Relaxed crystal structures

Ag2GeSeS2 (Cmc21), relaxed in PBEsol:
{"group": "Cmc2_1", "cell": {"a": 11.801, "b": 6.981, "c": 6.619}, "sites": [["Ag", "8b", 0.1683, 0.1505, 0], ["Ge", "4a", 0, 0.3303, 0.4565], ["Se", "4a", 0, 0.3428, 0.8304], ["S", "8b", 0.1581, 0.1833, 0.372]]}

Ag2HgGeSeS3 (Pmn21), relaxed in r2SCAN+rVV10:
{"group": "Pmn2_1", "cell": {"a": 7.755, "b": 7.112, "c": 6.782}, "sites": [["Ag", "4b", 0.2184, 0.1713, 0], ["Hg", "2a", 0, 0.36, 0.4592], ["Ge", "2a", 0, 0.6749, 0.9633], ["S", "2a", 0, 0.3854, 0.8441], ["Se", "2a", 0, 0.6975, 0.3114], ["S", "4b", 0.2315, 0.8376, 0.8634]]}

Cu2GeSeS2 (Imm2), relaxed in r2SCAN+rVV10:
{"group": "Imm2", "cell": {"a": 3.815, "b": 11.217, "c": 5.351}, "sites": [["Cu", "4d", 0, 0.3232, 0], ["Ge", "2a", 0, 0, 0.0568], ["Se", "2b", 0, 0.5, 0.2677], ["S", "4d", 0, 0.1687, 0.2738]]}

Cu2GeSeS2 (Cc), relaxed in r2SCAN+rVV10:
{"group": "Cc", "cell": {"a": 6.504, "b": 11.344, "c": 6.557, "beta": 108.9}, "sites": [["Cu", "4a", -0.0377, 0.4161, -0.0006], ["Cu", "4a", 0, 0.7405, 0], ["Ge", "4a", 0.0095, 0.0914, 0.0303], ["S", "4a", 0.3696, 0.084, 0.1341], ["Se", "4a", 0.3607, 0.4128, 0.1356], ["S", "4a", 0.3677, 0.7488, 0.136]]}

Li2ZnGeTeS3 (P1), relaxed in r2SCAN+rVV10:
{"group": "P1", "cell": {"a": 5.676, "b": 5.853, "c": 6.726, "alpha": 117.66, "beta": 114.71, "gamma": 89.99}, "sites": [["Li", "1a", 0, 0, 0], ["Li", "1a", 0.2981, 0.8492, 0.5804], ["Zn", "1a", 0.5667, 0.5624, 0.028], ["Ge", "1a", 0.8219, 0.2917, 0.5437], ["Te", "1a", 0.4275, 0.4104, 0.2786], ["S", "1a", 0.9236, 0.9366, 0.2985], ["S", "1a", 0.1728, 0.6427, 0.788], ["S", "1a", 0.7036, 0.2085, 0.7872]]}
